Relaxed structures from a DFT study of these cases:
- an inhibitor layer of chlorotrimethylsilane (bound by SiMe3Cl → SiC3H9* + Cl*) on bare W(110)
- a full inhibitor layer of chlorotrimethylsilane (bound by SiMe3Cl → SiC3H9* + Cl*) on bare W(110)

They can include metastable forms and reference structures, such as a clean host or a free molecule. Learned potentials proposed many of the starting structures, and made any amorphous part.

A slab (W84), relaxed in r2SCAN+rVV10 with the first 42 atoms held:
84
Lattice="12.9382 0 0 -5.9863 11.47 0 0 0 22.5" pbc="T T F"
W 3.862 0.273 6
W 11.586 0.819 6
W 6.373 1.365 6
W 1.159 1.912 6
W 8.883 2.458 6
W 3.669 3.004 6
W -1.545 3.55 6
W 6.179 4.096 6
W 0.965 4.643 6
W 8.69 5.189 6
W 3.476 5.735 6
W -1.738 6.281 6
W 5.986 6.827 6
W 0.772 7.374 6
W 8.497 7.92 6
W 3.283 8.466 6
W -1.931 9.012 6
W 5.793 9.558 6
W 0.579 10.104 6
W -4.635 10.651 6
W 3.09 11.197 6
W 0 0 8.235
W 7.724 0.546 8.235
W 2.51 1.092 8.235
W 10.235 1.639 8.235
W 5.021 2.185 8.235
W -0.193 2.731 8.235
W 7.531 3.277 8.235
W 2.317 3.823 8.235
W 10.042 4.37 8.235
W 4.828 4.916 8.235
W -0.386 5.462 8.235
W 7.338 6.008 8.235
W 2.124 6.554 8.235
W -3.09 7.101 8.235
W 4.635 7.647 8.235
W -0.579 8.193 8.235
W 7.145 8.739 8.235
W 1.931 9.285 8.235
W -3.283 9.832 8.235
W 4.441 10.378 8.235
W -0.772 10.924 8.235
W 3.862 0.273 10.473
W 11.586 0.82 10.473
W 6.373 1.365 10.472
W 1.159 1.912 10.474
W 8.883 2.458 10.473
W 3.669 3.004 10.474
W -1.544 3.551 10.473
W 6.179 4.096 10.473
W 0.966 4.643 10.474
W 8.69 5.189 10.473
W 3.476 5.734 10.473
W -1.738 6.281 10.473
W 5.987 6.827 10.473
W 0.773 7.373 10.473
W 8.497 7.92 10.473
W 3.283 8.466 10.473
W -1.931 9.012 10.473
W 5.793 9.558 10.473
W 0.579 10.105 10.473
W -4.635 10.651 10.473
W 3.09 11.197 10.473
W -0.001 0 12.635
W 7.724 0.547 12.637
W 2.51 1.093 12.636
W 10.235 1.638 12.635
W 5.02 2.185 12.637
W -0.192 2.732 12.636
W 7.531 3.276 12.634
W 2.317 3.823 12.638
W 10.043 4.37 12.636
W 4.827 4.915 12.634
W -0.386 5.463 12.638
W 7.339 6.009 12.636
W 2.124 6.554 12.636
W -3.089 7.1 12.637
W 4.635 7.648 12.635
W -0.579 8.193 12.635
W 7.145 8.738 12.637
W 1.932 9.287 12.635
W -3.283 9.831 12.635
W 4.441 10.377 12.636
W -0.772 10.925 12.636

A slab (C6Cl2H18Si2W84), relaxed in r2SCAN+rVV10 with the first 42 atoms held:
112
Lattice="12.9382 0 0 -5.9863 11.47 0 0 0 22.5" pbc="T T F"
W 3.862 0.273 6
W 11.586 0.819 6
W 6.373 1.365 6
W 1.159 1.912 6
W 8.883 2.458 6
W 3.669 3.004 6
W -1.545 3.55 6
W 6.179 4.096 6
W 0.965 4.643 6
W 8.69 5.189 6
W 3.476 5.735 6
W -1.738 6.281 6
W 5.986 6.827 6
W 0.772 7.374 6
W 8.497 7.92 6
W 3.283 8.466 6
W -1.931 9.012 6
W 5.793 9.558 6
W 0.579 10.104 6
W -4.635 10.651 6
W 3.09 11.197 6
W 0 0 8.235
W 7.724 0.546 8.235
W 2.51 1.092 8.235
W 10.235 1.639 8.235
W 5.021 2.185 8.235
W -0.193 2.731 8.235
W 7.531 3.277 8.235
W 2.317 3.823 8.235
W 10.042 4.37 8.235
W 4.828 4.916 8.235
W -0.386 5.462 8.235
W 7.338 6.008 8.235
W 2.124 6.554 8.235
W -3.09 7.101 8.235
W 4.635 7.647 8.235
W -0.579 8.193 8.235
W 7.145 8.739 8.235
W 1.931 9.285 8.235
W -3.283 9.832 8.235
W 4.441 10.378 8.235
W -0.772 10.924 8.235
W 3.868 0.279 10.485
W 11.597 0.826 10.464
W 6.374 1.365 10.488
W 1.162 1.918 10.485
W 8.885 2.452 10.466
W 3.662 2.996 10.47
W -1.541 3.548 10.473
W 6.175 4.094 10.465
W 0.955 4.633 10.47
W 8.695 5.195 10.481
W 3.475 5.746 10.462
W -1.737 6.27 10.465
W 5.986 6.835 10.475
W 0.777 7.383 10.469
W 8.494 7.917 10.484
W 3.286 8.47 10.49
W -1.933 9.008 10.473
W 5.781 9.544 10.464
W 0.587 10.115 10.483
W -4.634 10.655 10.476
W 3.087 11.186 10.468
W 10.198 1.637 12.594
W 7.569 3.33 12.625
W 2.318 3.835 12.637
W 10.036 4.386 12.644
W 4.834 4.885 12.595
W -0.402 5.479 12.616
W 7.319 5.97 12.633
W 2.105 6.526 12.593
W -0.566 8.197 12.596
W 7.135 8.718 12.647
W -3.241 9.877 12.626
W 4.45 10.395 12.632
W -0.798 10.867 12.647
W 6.933 11.465 12.58
W 7.743 0.58 12.663
W 2.499 1.087 12.74
W 5.042 2.21 12.661
W -0.221 2.75 12.749
W -3.097 7.063 12.672
W 4.66 7.628 12.75
W 1.938 9.279 12.736
Cl 5.998 0.738 14.584
H -1.147 2.521 14.644
H 4.875 6.702 14.648
Cl -4.068 8.558 14.57
H 2.797 0.217 14.662
H 1.015 9.14 14.66
Si 1.561 2.622 14.83
Si 3.718 9.149 14.822
C 2.393 0.992 15.376
C -0.275 2.536 15.362
C 4.49 7.485 15.365
C 1.887 9.149 15.374
H -0.428 1.619 15.936
H 3.365 4.02 15.887
H 1.816 4.883 15.883
H 3.746 6.929 15.94
H 5.615 10.402 15.878
H 4.152 11.406 15.853
H 1.684 0.413 15.972
H 3.265 1.257 15.979
H -0.487 3.41 15.982
C 2.288 3.909 16.025
H 5.363 7.704 15.984
H 1.703 8.26 15.982
H 1.725 10.053 15.966
C 4.531 10.394 16.007
H 2.097 3.57 17.049
H 4.301 10.085 17.033
